Relaxed structures: R-3m RbLaSe2(11-20) on C2/m As2Te3(001)

1 cell of RbLaSe2(11-20) on 2 of As2Te3(001), with [1-100] along [1-10]; the film is strained by +1.1% and −4.0% in the plane and +0.5% along its normal. The learned potential PET-MAD placed the film on the substrate, for up to three pairs of terminations. DFT then relaxed up to 6 Å on each side of the interface, with the rest of the substrate held and the rest of the film rigid, and the same atoms of each slab alone.

The interface (24 As, 9 La, 9 Rb, 18 Se and 36 Te atoms), relaxed in r2SCAN+rVV10:
96
Lattice="2.0108 7.3267 0 -8.0433 0 0 0 0 64" pbc="T T F"
As -6.018 6.978 7.566
As -1.996 6.978 7.566
Te -4.019 2.103 8.413
Te 0.003 2.103 8.413
Te -4.008 5.908 9.003
Te 0.014 5.908 9.003
As -6.036 1.299 10.382
As -2.014 1.299 10.382
Te -6.032 3.805 11.478
Te -2.01 3.805 11.478
Te -4.023 0.297 12.134
Te -0.002 0.297 12.134
As -4.022 2.824 13.231
As 0 2.824 13.231
Te -4.022 5.442 14.69
Te 0 5.442 14.69
Te -6.032 1.92 15.162
Te -2.011 1.92 15.162
As -6.032 4.353 16.188
As -2.011 4.353 16.188
As -4.022 0.545 17.442
As 0 0.545 17.442
Te -4.022 2.978 18.468
Te 0 2.978 18.468
Te -4.022 6.782 18.94
Te 0 6.782 18.94
As -6.032 2.074 20.4
As -2.011 2.074 20.4
Te -6.032 4.606 21.485
Te -2.011 4.606 21.485
Te -4.022 1.101 22.135
Te 0 1.101 22.135
As -4.022 3.634 23.22
As 0 3.634 23.22
Te -4.022 6.252 24.68
Te 0 6.252 24.68
Te -6.032 2.729 25.152
Te -2.011 2.729 25.152
As -6.032 5.162 26.178
As -2.011 5.162 26.178
As -4.022 1.354 27.432
As 0 1.354 27.432
Te -4.022 3.788 28.458
Te 0 3.788 28.458
Te -6.032 0.265 28.93
Te -2.011 0.265 28.93
As -6.033 2.883 30.39
As -2.011 2.883 30.39
Te -6.052 5.402 31.529
Te -2.015 5.394 31.495
Te -3.987 1.914 32.087
Te 0.005 1.89 32.145
As -4.042 4.492 33.166
As 0.032 4.34 33.31
Te -3.963 7.16 34.375
Te 0.031 7.108 34.67
Te -2.034 3.592 35.21
Te -6.115 3.493 35.27
As -2.097 6.137 35.928
As -6.185 5.927 36.231
Rb -6.551 0.708 38.172
Se -3.686 2.09 38.531
La -1.643 4.035 38.52
Se 0.727 5.827 38.537
La -2.534 0.422 40.582
Se -0.31 2.4 40.588
Se -2.753 5.768 40.592
Rb -5.505 4.013 40.686
Rb -6.539 0.411 42.819
Se 0.697 6.05 42.85
Se -3.695 2.069 42.869
La -1.504 4.074 42.861
La -2.504 0.403 45.071
Se -0.304 2.396 45.071
Rb -5.52 4.07 45.071
Se -2.688 5.738 45.071
Rb -6.525 0.407 47.304
Se -3.693 2.074 47.303
La -1.498 4.067 47.303
Se 0.702 6.06 47.304
La -2.504 0.403 49.536
Se -0.304 2.396 49.536
Rb -5.52 4.07 49.537
Se -2.688 5.738 49.536
Rb -6.525 0.407 51.769
Se -3.693 2.074 51.769
La -1.498 4.067 51.769
Se 0.702 6.06 51.769
Se -0.252 2.356 54.001
Rb -5.518 4.069 54.031
Se -2.74 5.781 54
La -2.503 0.407 54.149
La -1.497 4.071 55.928
Se -3.629 2.206 56.229
Se 0.638 5.928 56.225
Rb -6.529 0.404 56.436

The strained slab of R-3m RbLaSe2(11-20) alone (9 La, 9 Rb and 18 Se atoms), relaxed in r2SCAN+rVV10:
36
Lattice="2.0108 7.3267 0 -8.0433 0 0 0 0 32" pbc="T T F"
Rb -6.519 0.427 6.896
Se -3.629 2.218 7.093
Se 0.649 5.961 7.095
La -1.491 4.09 7.365
La -2.497 0.427 9.172
Se -0.241 2.38 9.312
Rb -5.512 4.09 9.274
Se -2.74 5.799 9.312
Rb -6.518 0.427 11.545
Se -3.678 2.096 11.521
Se 0.696 6.084 11.52
La -1.49 4.089 11.574
La -2.497 0.425 13.746
Se -0.297 2.418 13.746
Rb -5.513 4.092 13.746
Se -2.681 5.76 13.746
Rb -6.519 0.429 15.979
Se -3.687 2.096 15.979
La -1.492 4.088 15.979
Se 0.708 6.082 15.979
La -2.497 0.425 18.211
Se -0.297 2.418 18.212
Rb -5.513 4.092 18.212
Se -2.681 5.76 18.211
Rb -6.519 0.429 20.445
Se -3.687 2.096 20.444
La -1.492 4.088 20.444
Se 0.708 6.082 20.444
Se -0.246 2.378 22.676
Rb -5.511 4.091 22.706
Se -2.734 5.803 22.675
La -2.496 0.429 22.824
La -1.49 4.093 24.603
Se -3.623 2.228 24.904
Se 0.644 5.95 24.9
Rb -6.523 0.426 25.111
